Relaxed structures: ZrSSe on BiTeBr

In the stack, the two sheets are strained by up to about 3% to share a cell.

The stack (Bi3Br3S4Se4Te3Zr4), relaxed in r2SCAN+rVV10:
21
Lattice="7.4425 0 0 3.7212 6.4454 0 0 0 24.016" pbc="T T F"
Te 4.963 0.002 7.007
Te 1.241 2.147 7.007
Te 4.959 4.297 7.007
Bi 3.721 6.445 8.75
Bi 3.721 2.149 8.75
Bi 7.442 4.297 8.757
Br 6.206 2.161 10.567
Br 9.916 4.296 10.578
Br 6.204 6.435 10.575
Se 5.89 1.238 14.013
Se 2.169 1.25 14.007
Se 4.036 4.467 14.002
Se 7.751 4.467 13.995
Zr 0.312 0.169 15.627
Zr 4.032 0.168 15.628
Zr 2.172 3.393 15.628
Zr 5.894 3.392 15.627
S 4.03 2.319 17.022
S 7.753 2.32 17.022
S 5.892 5.54 17.024
S 9.612 5.541 17.023
